Relaxed structures: Fm-3m Pt(111) on Pm-3m SrTl(111)

4 cells of Pt(111) on 1 of SrTl(111), with [01-1] along [10-1]; the film is strained by +2.5% and +2.5% in the plane and −3.0% along its normal. The learned potential PET-MAD placed the film on the substrate, for up to three pairs of terminations. DFT then relaxed up to 6 Å on each side of the interface, with the rest of the substrate held and the rest of the film rigid, and the same atoms of each slab alone.

The interface (24 Pt, 5 Sr and 5 Tl atoms), relaxed in r2SCAN+rVV10:
34
Lattice="5.7036 0 0 -2.8518 4.9394 0 0 0 38.4" pbc="T T F"
Sr 2.85 1.654 7.591
Tl 0.002 0.01 8.683
Sr 0 3.296 9.89
Tl 2.852 1.648 11.029
Sr 5.702 0 12.213
Tl 0.011 3.284 13.537
Sr 2.863 1.637 14.432
Tl 2.85 4.936 15.734
Sr 0.015 3.276 17.222
Tl 2.876 1.623 17.66
Pt -1.39 2.456 19.844
Pt 1.428 2.455 19.842
Pt -2.827 4.912 19.761
Pt 0.018 4.896 19.843
Pt 1.442 0.785 22.068
Pt 4.318 0.786 22.069
Pt 0.029 3.262 22.087
Pt 2.88 3.276 22.068
Pt 2.865 1.624 24.249
Pt 0.013 1.622 24.271
Pt -1.415 4.095 24.271
Pt 1.44 4.095 24.271
Pt 1.423 2.456 26.431
Pt 4.275 2.456 26.431
Pt -0.003 4.926 26.431
Pt 2.849 4.926 26.431
Pt 1.422 0.812 28.61
Pt 4.274 0.812 28.61
Pt -0.004 3.282 28.61
Pt 2.848 3.282 28.61
Pt -0.006 1.639 30.828
Pt 2.846 1.639 30.828
Pt -1.432 4.109 30.828
Pt 1.42 4.109 30.828

The slab of Pm-3m SrTl(111) alone (5 Sr and 5 Tl atoms), relaxed in r2SCAN+rVV10:
10
Lattice="5.7036 0 0 -2.8518 4.9394 0 0 0 24" pbc="T T F"
Sr 2.85 1.654 6.904
Tl 0.002 0.01 7.995
Sr 0 3.296 9.202
Tl 2.852 1.648 10.341
Sr 5.702 0 11.525
Tl 0.003 3.291 12.674
Sr 2.852 1.646 13.773
Tl 5.696 0.006 15.346
Sr -0.009 3.3 16.315
Tl 2.829 1.661 17.093

The strained slab of Fm-3m Pt(111) alone (24 Pt atoms), relaxed in r2SCAN+rVV10:
24
Lattice="5.7036 0 0 -2.8518 4.9394 0 0 0 24" pbc="T T F"
Pt -1.376 2.425 6.535
Pt 1.476 2.425 6.535
Pt -2.801 4.895 6.535
Pt 0.05 4.895 6.535
Pt 1.476 0.776 8.756
Pt 4.328 0.776 8.756
Pt 0.05 3.246 8.756
Pt 2.902 3.246 8.756
Pt 0.03 1.609 10.925
Pt 2.882 1.609 10.925
Pt -1.396 4.079 10.925
Pt 1.456 4.079 10.925
Pt -1.401 2.435 13.091
Pt 1.451 2.435 13.091
Pt -2.826 4.905 13.091
Pt 0.025 4.905 13.091
Pt 1.45 0.79 15.27
Pt 4.302 0.79 15.27
Pt 0.024 3.26 15.27
Pt 2.876 3.26 15.27
Pt 0.022 1.618 17.488
Pt 2.874 1.618 17.488
Pt -1.404 4.087 17.488
Pt 1.448 4.087 17.488

The interface (24 Pt, 5 Sr and 5 Tl atoms), relaxed in r2SCAN+rVV10:
34
Lattice="5.7036 0 0 -2.8518 4.9394 0 0 0 38.4" pbc="T T F"
Tl 0.01 0.013 7.695
Sr 0.007 3.298 8.499
Tl 2.859 1.649 9.453
Sr 0.001 0.002 11.006
Tl 0.002 3.298 12.159
Sr 2.846 1.657 13.514
Tl 5.682 0.02 14.24
Sr 0.005 3.298 15.828
Sr -2.836 4.938 17.439
Tl 2.871 1.642 17.463
Pt 0.022 3.286 19.394
Pt 1.475 0.833 19.76
Pt 4.267 0.835 19.768
Pt 2.873 3.255 19.76
Pt -1.389 2.492 21.95
Pt 1.4 2.49 21.944
Pt 0.004 4.904 21.95
Pt 0.004 0.003 21.962
Pt 2.858 1.647 24.147
Pt 0.009 1.647 24.151
Pt -1.416 4.115 24.151
Pt 1.434 4.115 24.151
Pt 1.447 0.815 26.317
Pt 4.299 0.815 26.317
Pt 0.021 3.285 26.317
Pt 2.873 3.285 26.317
Pt -1.404 2.463 28.496
Pt 1.448 2.463 28.496
Pt -2.829 4.933 28.496
Pt 0.022 4.933 28.496
Pt 0.025 1.644 30.713
Pt 2.877 1.644 30.713
Pt -1.401 4.114 30.713
Pt 1.451 4.114 30.713

The slab of Pm-3m SrTl(111) alone (5 Sr and 5 Tl atoms), relaxed in r2SCAN+rVV10:
10
Lattice="5.7036 0 0 -2.8518 4.9394 0 0 0 24" pbc="T T F"
Tl 0.01 0.013 6.891
Sr 0.007 3.298 7.694
Tl 2.859 1.649 8.648
Sr 0.001 0.002 10.201
Tl 0.002 3.298 11.354
Sr 2.853 1.647 12.447
Tl -2.85 4.939 13.661
Sr 0.001 3.292 14.81
Tl 2.854 1.648 16.008
Sr 0.002 0.003 17.109
